Relaxed crystal structures

Ti3O (P312), relaxed in r2SCAN:
{"group": "P312", "cell": {"a": 5.131, "c": 14.221}, "sites": [["Ti", "6l", 0.0066, 0.3339, 0.9117], ["Ti", "6l", 0.3334, 0.0052, 0.5787], ["Ti", "6l", 0.3338, 0.0062, 0.2447], ["O", "1a", 0, 0, 0], ["O", "1c", "1/3", "2/3", 0], ["O", "2g", 0, 0, 0.3332], ["O", "2i", "2/3", "1/3", 0.3331]]}

Hf3O (R-3c), relaxed in r2SCAN:
{"group": "R-3c", "cell": {"a": 5.573, "c": 15.294}, "sites": [["Hf", "18e", 0.3381, 0, 0.25], ["O", "6b", 0, 0, 0]]}

V3O (C2/m), relaxed in r2SCAN:
{"group": "C2/m", "cell": {"a": 8.444, "b": 4.111, "c": 2.624, "beta": 99.12}, "sites": [["V", "4i", 0.1844, 0, 0.6092], ["V", "2b", 0, 0.5, 0], ["O", "2a", 0, 0, 0]]}

V3O (C2/m), no spin, relaxed in r2SCAN:
{"group": "C2/m", "cell": {"a": 8.409, "b": 4.108, "c": 2.61, "beta": 99.24}, "sites": [["V", "4i", 0.1849, 0, 0.6089], ["V", "2b", 0, 0.5, 0], ["O", "2a", 0, 0, 0]]}

V3O (P42/mnm), relaxed in r2SCAN:
{"group": "P4_2/mnm", "cell": {"a": 4.59, "c": 8.775}, "sites": [["V", "4f", 0.2465, 0.2465, 0], ["V", "8j", 0.2928, 0.2928, 0.3288], ["O", "4e", 0, 0, 0.3472]]}

V3O (C2/m), relaxed in PBEsol:
{"group": "C2/m", "cell": {"a": 8.327, "b": 4.08, "c": 2.603, "beta": 99.44}, "sites": [["V", "4i", 0.1847, 0, 0.6117], ["V", "2b", 0, 0.5, 0], ["O", "2a", 0, 0, 0]]}

Ta3O (C2/m), relaxed in r2SCAN:
{"group": "C2/m", "cell": {"a": 9.221, "b": 4.529, "c": 2.853, "beta": 100.62}, "sites": [["Ta", "4i", 0.1832, 0, 0.6333], ["Ta", "2b", 0, 0.5, 0], ["O", "2a", 0, 0, 0]]}

Ti3O (Cmmm), relaxed in r2SCAN:
{"group": "Cmmm", "cell": {"a": 8.257, "b": 4.446, "c": 2.909}, "sites": [["Ti", "4h", 0.1733, 0, 0.5], ["Ti", "2b", 0.5, 0, 0], ["O", "2a", 0, 0, 0]]}

Ti3O (P6222), relaxed in r2SCAN:
{"group": "P6_222", "cell": {"a": 4.617, "c": 8.836}, "sites": [["Ti", "3a", 0, 0, 0], ["Ti", "6j", 0.3382, 0.6764, 0.5], ["O", "3c", 0.5, 0, 0]]}

Pa3O (Immm), relaxed in r2SCAN:
{"group": "Immm", "cell": {"a": 3.334, "b": 10.194, "c": 4.896}, "sites": [["Pa", "2c", 0.5, 0.5, 0], ["Pa", "4h", 0, 0.3268, 0.5], ["O", "2a", 0, 0, 0]]}

Pa (Fm-3m), no spin, relaxed in r2SCAN:
{"group": "Fm-3m", "cell": {"a": 4.649}, "sites": [["Pa", "4a", 0, 0, 0]]}

Hf3O (Cmmm), relaxed in r2SCAN:
{"group": "Cmmm", "cell": {"a": 8.805, "b": 4.933, "c": 3.138}, "sites": [["Hf", "4h", 0.1736, 0, 0.5], ["Hf", "2b", 0.5, 0, 0], ["O", "2a", 0, 0, 0]]}

Ti3O (Pmma), relaxed in r2SCAN:
{"group": "Pmma", "cell": {"a": 7.891, "b": 2.898, "c": 4.673}, "sites": [["Ti", "2e", 0.25, 0, 0.2137], ["Ti", "4j", 0.0872, 0.5, 0.73], ["O", "2a", 0, 0, 0]]}

V3O (P21/m), relaxed in r2SCAN:
{"group": "P2_1/m", "cell": {"a": 4.638, "b": 7.509, "c": 2.603, "beta": 96.2}, "sites": [["V", "2e", 0.2073, 0.25, 0.0218], ["V", "4f", 0.2998, 0.912, 0.567], ["O", "2a", 0, 0, 0]]}

Ti3O (P6/mmm), relaxed in r2SCAN:
{"group": "P6/mmm", "cell": {"a": 8.04, "c": 2.903}, "sites": [["Ti", "1a", 0, 0, 0], ["Ti", "2c", "1/3", "2/3", 0], ["Ti", "6k", 0.3248, 0, 0.5], ["O", "3f", 0.5, 0, 0]]}

Ti3O (Pmma), relaxed in r2SCAN:
{"group": "Pmma", "cell": {"a": 15.717, "b": 2.904, "c": 4.683}, "sites": [["Ti", "2a", 0, 0, 0], ["Ti", "2e", 0.25, 0, 0.4385], ["Ti", "4j", 0.1678, 0.5, 0.9562], ["Ti", "4j", 0.081, 0.5, 0.4944], ["O", "4i", 0.1254, 0, 0.2274]]}
